Relaxed structures: P42/mnm SnO2(100) on P-3m1 BaMg2Bi2(10-11)

6 cells of SnO2(100) on 2 of BaMg2Bi2(10-11), with [001] along [2-1-1-3]; the film is strained by +3.1% and −4.5% in the plane and +1.1% along its normal. The learned potential PET-MAD placed the film on the substrate, for up to three pairs of terminations. DFT then relaxed up to 6 Å on each side of the interface, with the rest of the substrate held and the rest of the film rigid, and the same atoms of each slab alone.

The interface (12 Ba, 24 Bi, 24 Mg, 96 O and 48 Sn atoms), relaxed in r2SCAN+rVV10:
204
Lattice="2.4302 9.2601 0 -9.721 0 0 0 0 56" pbc="T T F"
Mg -7.295 4.896 7.489
Mg -2.434 4.896 7.489
Bi -4.862 6.357 7.779
Bi -0.002 6.357 7.779
Ba -7.292 8.946 8.065
Ba -2.431 8.946 8.065
Bi -7.293 2.222 8.309
Bi -2.432 2.222 8.309
Mg -4.862 3.629 9.21
Mg -0.002 3.629 9.21
Mg -4.859 6.782 10.714
Mg 0.001 6.782 10.714
Bi -7.291 8.273 11.567
Bi -2.431 8.273 11.567
Ba -7.291 1.607 11.85
Ba -2.43 1.607 11.85
Bi -4.861 4.191 12.106
Bi 0 4.191 12.106
Mg -7.291 5.658 12.933
Mg -2.43 5.658 12.933
Mg -7.291 8.728 14.516
Mg -2.43 8.728 14.516
Bi -7.291 0.936 15.342
Bi -2.43 0.936 15.342
Ba -4.86 3.52 15.599
Ba 0 3.52 15.599
Bi -7.291 6.104 15.856
Bi -2.43 6.104 15.856
Mg -4.861 7.572 16.682
Mg 0 7.572 16.682
Mg -7.291 1.382 18.266
Mg -2.43 1.382 18.266
Bi -4.86 2.849 19.092
Bi 0 2.849 19.092
Ba -7.291 5.433 19.348
Ba -2.43 5.433 19.348
Bi -4.86 8.017 19.605
Bi 0 8.017 19.605
Mg -4.861 0.225 20.431
Mg 0 0.225 20.431
Mg -4.86 3.295 22.015
Mg 0 3.295 22.015
Bi -7.291 4.763 22.841
Bi -2.43 4.763 22.841
Ba -4.883 7.341 23.142
Ba -0.008 7.359 23.071
Bi -4.857 0.687 23.334
Bi -0.011 0.664 23.379
Mg -7.311 2.119 24.097
Mg -2.416 2.144 24.186
Mg -7.357 5.357 25.737
Mg -2.529 5.344 25.791
Bi -0.12 6.833 26.498
Bi -4.981 6.695 26.687
Ba -2.539 9.259 26.788
Ba -0.071 0.01 27.061
Bi -7.269 2.649 27.061
Bi -2.288 2.632 27.179
Mg -4.831 3.994 27.729
Mg 0.087 4.343 27.735
O -3.018 6.257 29.243
O -4.808 0.066 29.289
O -9.31 1.371 29.331
O -7.513 7.764 29.258
O 1.056 4.726 29.391
O -4.281 3.391 29.52
Sn -8.064 2.84 30.117
Sn -3.649 1.488 30.157
Sn -2.824 4.552 30.315
Sn -7.354 6.01 30.253
Sn -1.988 7.591 30.31
Sn -6.463 9.026 30.454
O -2.19 2.663 31.029
O -6.685 4.174 31.028
O -7.416 1.025 31.083
O -1.345 5.719 31.128
O -5.833 7.176 31.121
O -0.545 8.825 31.059
O 0.42 3.351 31.746
O -4.851 1.863 31.781
O 1.194 6.525 31.808
O -3.258 8.033 31.821
O -0.432 0.297 31.898
O -4.047 4.989 31.858
Sn -5.426 3.698 32.628
Sn -6.198 0.616 32.674
Sn -0.963 2.162 32.656
Sn -0.109 5.199 32.653
Sn -4.612 6.784 32.719
Sn 0.604 8.33 32.71
O -2.311 0.912 33.549
O -6.74 2.436 33.545
O -1.473 3.972 33.546
O -5.132 8.622 33.549
O -5.954 5.505 33.56
O -0.683 7.034 33.567
O -4.909 0.11 34.169
O 0.342 1.665 34.175
O -4.108 3.206 34.155
O 1.162 4.738 34.166
O -3.31 6.297 34.202
O 1.956 7.833 34.183
Sn -3.605 1.382 35.069
Sn -8.061 2.926 35.069
Sn -2.795 4.469 35.069
Sn -7.251 6.012 35.069
Sn -1.985 7.556 35.069
Sn -6.441 9.099 35.069
O -7.587 1.108 36.001
O -2.322 2.651 36.001
O -6.777 4.195 36.001
O -1.512 5.738 36.001
O -5.967 7.282 36.001
O -0.701 8.825 36.001
O -0.499 0.337 36.54
O -4.955 1.88 36.54
O 0.311 3.424 36.54
O -4.145 4.967 36.54
O 1.121 6.51 36.54
O -3.335 8.054 36.54
Sn -6.238 0.612 37.472
Sn -0.972 2.155 37.472
Sn -5.428 3.699 37.472
Sn -0.162 5.242 37.472
Sn -4.618 6.785 37.472
Sn 0.648 8.329 37.472
O -2.255 0.885 38.404
O -6.711 2.429 38.404
O -1.445 3.972 38.404
O -5.901 5.516 38.404
O -0.635 7.059 38.404
O -5.091 8.602 38.404
O -4.887 0.114 38.943
O 0.378 1.657 38.943
O -4.077 3.201 38.943
O 1.188 4.744 38.943
O -3.267 6.287 38.943
O 1.998 7.831 38.943
Sn -3.605 1.382 39.876
Sn -8.061 2.926 39.876
Sn -2.795 4.469 39.876
Sn -7.251 6.012 39.876
Sn -1.985 7.556 39.876
Sn -6.441 9.099 39.876
O -7.587 1.108 40.807
O -2.322 2.651 40.807
O -6.777 4.195 40.807
O -1.512 5.738 40.807
O -5.967 7.282 40.807
O -0.701 8.825 40.807
O -0.499 0.337 41.347
O -4.955 1.88 41.347
O 0.311 3.424 41.347
O -4.145 4.967 41.347
O 1.121 6.51 41.347
O -3.335 8.054 41.347
Sn -6.238 0.612 42.279
Sn -0.972 2.155 42.279
Sn -5.428 3.699 42.279
Sn -0.162 5.242 42.279
Sn -4.618 6.785 42.279
Sn 0.648 8.329 42.279
O -2.279 0.885 43.179
O -6.734 2.429 43.179
O -1.469 3.972 43.179
O -5.924 5.515 43.179
O -0.659 7.059 43.179
O -5.114 8.602 43.179
O -4.915 0.113 43.78
O 0.35 1.656 43.78
O -4.105 3.199 43.78
O 1.16 4.743 43.78
O -3.295 6.286 43.78
O 1.97 7.829 43.78
Sn -3.596 1.38 44.677
Sn -8.052 2.924 44.677
Sn -2.786 4.467 44.677
Sn -7.242 6.01 44.677
Sn -1.976 7.554 44.677
Sn -6.431 9.097 44.677
O -7.506 1.097 45.542
O -2.24 2.64 45.542
O -6.696 4.183 45.542
O -1.43 5.727 45.542
O -5.886 7.27 45.542
O -0.62 8.813 45.542
O -0.349 0.286 46.26
O -4.804 1.829 46.26
O 0.461 3.373 46.26
O -3.994 4.916 46.26
O 1.271 6.459 46.26
O -3.184 8.003 46.26
Sn -6.287 0.631 47.098
Sn -1.022 2.174 47.098
Sn -5.477 3.718 47.098
Sn -0.212 5.261 47.098
Sn -4.667 6.804 47.098
Sn 0.598 8.348 47.098
O -2.016 0.799 48.127
O -6.471 2.342 48.127
O -1.206 3.885 48.127
O -5.661 5.429 48.127
O -0.396 6.972 48.127
O -4.851 8.516 48.127

The strained slab of P42/mnm SnO2(100) alone (96 O and 48 Sn atoms), relaxed in r2SCAN+rVV10:
144
Lattice="2.4302 9.2601 0 -9.721 0 0 0 0 32" pbc="T T F"
O -4.901 0.033 6.558
O 0.364 1.577 6.558
O -4.092 3.12 6.558
O 1.174 4.664 6.558
O -3.282 6.207 6.558
O 1.984 7.75 6.558
Sn -3.896 1.402 7.581
Sn -8.352 2.946 7.581
Sn -3.086 4.489 7.581
Sn -7.542 6.033 7.58
Sn -2.276 7.575 7.581
Sn -6.732 9.119 7.58
O -7.677 1.046 8.417
O -2.411 2.589 8.417
O -6.867 4.133 8.417
O -1.601 5.675 8.417
O -6.057 7.219 8.417
O -0.791 8.762 8.417
O -0.657 0.314 9.134
O -5.112 1.857 9.134
O 0.153 3.401 9.134
O -4.302 4.944 9.134
O 0.963 6.487 9.134
O -3.492 8.031 9.134
Sn -6.471 0.599 9.999
Sn -1.206 2.142 10
Sn -5.661 3.686 9.999
Sn -0.395 5.229 10
Sn -4.851 6.772 9.999
Sn 0.415 8.315 9.999
O -2.525 0.874 10.896
O -6.98 2.418 10.896
O -1.715 3.961 10.896
O -6.17 5.505 10.896
O -0.904 7.048 10.896
O -5.36 8.591 10.896
O -5.153 0.107 11.494
O 0.112 1.65 11.494
O -4.343 3.194 11.494
O 0.923 4.737 11.494
O -3.533 6.28 11.494
O 1.733 7.824 11.494
Sn -3.844 1.374 12.394
Sn -8.3 2.918 12.394
Sn -3.034 4.461 12.394
Sn -7.489 6.004 12.394
Sn -2.224 7.548 12.394
Sn -6.679 9.091 12.394
O -7.826 1.1 13.325
O -2.56 2.643 13.325
O -7.016 4.187 13.325
O -1.75 5.73 13.325
O -6.206 7.273 13.325
O -0.94 8.817 13.325
O -0.738 0.329 13.865
O -5.194 1.872 13.865
O 0.072 3.416 13.865
O -4.384 4.959 13.865
O 0.882 6.502 13.865
O -3.573 8.046 13.865
Sn -6.476 0.604 14.797
Sn -1.211 2.147 14.797
Sn -5.666 3.69 14.797
Sn -0.401 5.234 14.797
Sn -4.856 6.777 14.797
Sn 0.409 8.32 14.797
O -2.494 0.877 15.729
O -6.949 2.421 15.729
O -1.684 3.964 15.729
O -6.139 5.507 15.729
O -0.874 7.051 15.729
O -5.329 8.594 15.729
O -5.126 0.106 16.268
O 0.14 1.649 16.268
O -4.316 3.193 16.268
O 0.95 4.736 16.268
O -3.506 6.279 16.268
O 1.76 7.823 16.268
Sn -3.844 1.374 17.201
Sn -8.3 2.918 17.201
Sn -3.034 4.461 17.201
Sn -7.489 6.004 17.201
Sn -2.224 7.548 17.201
Sn -6.679 9.091 17.201
O -7.826 1.1 18.132
O -2.56 2.643 18.132
O -7.016 4.187 18.132
O -1.75 5.73 18.132
O -6.206 7.273 18.132
O -0.94 8.817 18.132
O -0.738 0.329 18.672
O -5.194 1.872 18.672
O 0.072 3.416 18.672
O -4.384 4.959 18.672
O 0.882 6.502 18.672
O -3.573 8.046 18.672
Sn -6.476 0.604 19.604
Sn -1.211 2.147 19.604
Sn -5.666 3.69 19.604
Sn -0.401 5.234 19.604
Sn -4.856 6.777 19.604
Sn 0.409 8.32 19.604
O -2.518 0.877 20.504
O -6.973 2.421 20.504
O -1.708 3.964 20.504
O -6.163 5.507 20.504
O -0.898 7.051 20.504
O -5.353 8.594 20.504
O -5.154 0.104 21.105
O 0.111 1.648 21.105
O -4.344 3.191 21.105
O 0.921 4.734 21.105
O -3.534 6.278 21.105
O 1.732 7.821 21.105
Sn -3.835 1.372 22.002
Sn -8.29 2.916 22.002
Sn -3.025 4.459 22.002
Sn -7.48 6.002 22.002
Sn -2.215 7.546 22.002
Sn -6.67 9.089 22.002
O -7.745 1.088 22.867
O -2.479 2.632 22.867
O -6.934 4.175 22.867
O -1.669 5.719 22.867
O -6.124 7.262 22.867
O -0.859 8.805 22.867
O -0.588 0.278 23.585
O -5.043 1.821 23.585
O 0.222 3.365 23.585
O -4.233 4.908 23.585
O 1.033 6.451 23.585
O -3.423 7.995 23.585
Sn -6.526 0.623 24.422
Sn -1.26 2.166 24.422
Sn -5.716 3.709 24.422
Sn -0.45 5.253 24.422
Sn -4.906 6.796 24.422
Sn 0.36 8.34 24.422
O -2.255 0.791 25.452
O -6.71 2.334 25.452
O -1.445 3.877 25.452
O -5.9 5.421 25.452
O -0.635 6.964 25.452
O -5.09 8.508 25.452
